Relaxed surfaces of PbInO2Cl (I4mm)

Miller indices refer to the conventional cell with roughly a = 3.9 Å, c = 11.6 Å. A slab's termination, or an adsorbate's site, needn't be the most stable one. Unless it was free, the lattice is the bulk crystal's, which may come from another functional.

A (110) slab (6 Cl, 6 In, 12 O and 6 Pb atoms), relaxed in r2SCAN+rVV10 with the first 12 atoms held:
30
Lattice="5.6084 0 0 -2.8042 5.8924 0 0 0 31.2451" pbc="T T F"
O -1.402 4.499 12.818
O 1.402 4.499 12.818
Cl 2.804 1.782 14.22
In 0 3.714 14.22
Pb 2.804 5.853 14.22
O -1.402 4.499 15.623
O 1.402 4.499 15.623
Cl 0 1.782 17.025
In 2.804 3.714 17.025
Pb 0 5.853 17.025
O -1.402 4.499 18.427
O 1.402 4.499 18.427
O 0.856 3.023 7.479
Pb 2.419 4.355 7.969
Cl 3.673 1.09 8.333
In -0.116 2.642 9.162
O -1.429 3.983 10.041
O 1.406 3.976 10.053
Pb 0.004 5.53 11.116
Cl 0.075 1.354 11.354
In 2.804 3.62 11.549
In 0 3.62 19.697
Cl 2.879 1.354 19.892
Pb 2.808 5.53 20.129
O -1.398 3.976 21.192
O 1.375 3.983 21.204
In 2.688 2.642 22.083
Cl 0.869 1.09 22.912
Pb -0.385 4.355 23.276
O 3.661 3.023 23.766

A (110) slab (8 Cl, 8 In, 16 O and 8 Pb atoms), relaxed in r2SCAN+rVV10 with the first 12 atoms held:
40
Lattice="5.6084 0 0 -2.8042 5.8924 0 0 0 36.8534" pbc="T T F"
O -1.402 4.499 15.623
O 1.402 4.499 15.623
Cl 0 1.782 17.025
In 2.804 3.714 17.025
Pb 0 5.853 17.025
O -1.402 4.499 18.427
O 1.402 4.499 18.427
Cl 2.804 1.782 19.829
In 0 3.714 19.829
Pb 2.804 5.853 19.829
O -1.402 4.499 21.231
O 1.402 4.499 21.231
O 0.774 2.545 7.439
Pb 2.423 3.713 8.027
Cl 3.638 0.474 8.165
In -0.14 1.979 9.1
O 1.432 3.21 10.099
O -1.4 3.228 10.156
Cl 0.096 0.396 11.01
Pb 0.02 4.885 10.961
In 2.807 2.998 11.658
O -1.407 4.078 12.863
O 1.406 4.068 12.853
Cl 2.812 1.289 13.611
Pb 2.809 5.595 13.962
In 0.001 3.654 14.309
In 2.805 3.654 22.544
Pb 0.004 5.595 22.891
Cl 0.008 1.289 23.242
O -1.398 4.068 24.001
O 1.398 4.078 23.99
In 0.003 2.998 25.196
Cl 2.9 0.396 25.843
Pb 2.825 4.885 25.892
O 1.404 3.228 26.698
O -1.372 3.21 26.755
In 2.664 1.979 27.753
Cl 0.834 0.474 28.689
Pb -0.381 3.713 28.826
O 3.578 2.545 29.414

A (100) slab (6 Cl, 6 In, 12 O and 6 Pb atoms), relaxed in r2SCAN+rVV10 with the first 10 atoms held:
30
Lattice="3.9657 0 0 0 11.7849 0 0 0 24.3343" pbc="T T F"
Cl 1.983 1.782 11.176
O 0 4.499 11.176
Pb 1.983 5.853 11.176
In 1.983 9.606 11.176
O 0 10.391 11.176
In 0 3.714 13.159
O 1.983 4.499 13.159
Cl 0 7.674 13.159
O 1.983 10.391 13.159
Pb 0 11.746 13.159
O 0 9.732 7.026
O 0 4.947 7.2
Pb 1.983 6.019 7.269
In 1.983 9.231 7.476
Cl 1.983 2.24 7.919
In 0 3.891 9.05
O 1.983 4.877 9.127
O 1.983 10.378 9.198
Pb 0 11.694 9.214
Cl 0 7.713 9.41
Cl 1.983 1.82 14.924
O 0 4.485 15.136
Pb 1.983 5.801 15.12
O 0 10.769 15.207
In 1.983 9.783 15.285
Cl 0 8.132 16.415
In 0 3.339 16.858
Pb 0 0.127 17.065
O 1.983 10.839 17.135
O 1.983 3.84 17.308

A (100) slab (9 Cl, 9 In, 18 O and 9 Pb atoms), relaxed in r2SCAN+rVV10 with the first 15 atoms held:
45
Lattice="3.9657 0 0 0 11.7849 0 0 0 30.2828" pbc="T T F"
In 0 3.714 13.159
O 1.983 4.499 13.159
Cl 0 7.674 13.159
O 1.983 10.391 13.159
Pb 0 11.746 13.159
Cl 1.983 1.782 15.141
O 0 4.499 15.141
Pb 1.983 5.853 15.141
In 1.983 9.606 15.141
O 0 10.391 15.141
In 0 3.714 17.124
O 1.983 4.499 17.124
Cl 0 7.674 17.124
O 1.983 10.391 17.124
Pb 0 11.746 17.124
O 0 9.972 7.049
O 0 5.319 7.198
Pb 1.983 6.39 7.358
In 1.983 9.482 7.461
Cl 1.983 2.518 8.064
In 0 4.196 9.013
O 1.983 5.205 9.14
Pb 0 0.106 9.248
O 1.983 10.58 9.206
Cl 0 7.935 9.602
O 0 4.524 11.121
O 0 10.566 11.142
In 1.983 9.743 11.171
Pb 1.983 5.959 11.341
Cl 1.983 1.712 11.393
Cl 1.983 1.712 18.89
Pb 1.983 5.959 18.942
In 1.983 9.743 19.111
O 0 10.566 19.141
O 0 4.524 19.162
Cl 0 7.935 20.681
Pb 0 0.106 21.035
O 1.983 5.205 21.143
O 1.983 10.58 21.076
In 0 4.196 21.27
Cl 1.983 2.518 22.218
In 1.983 9.482 22.822
Pb 1.983 6.39 22.925
O 0 5.319 23.085
O 0 9.972 23.234
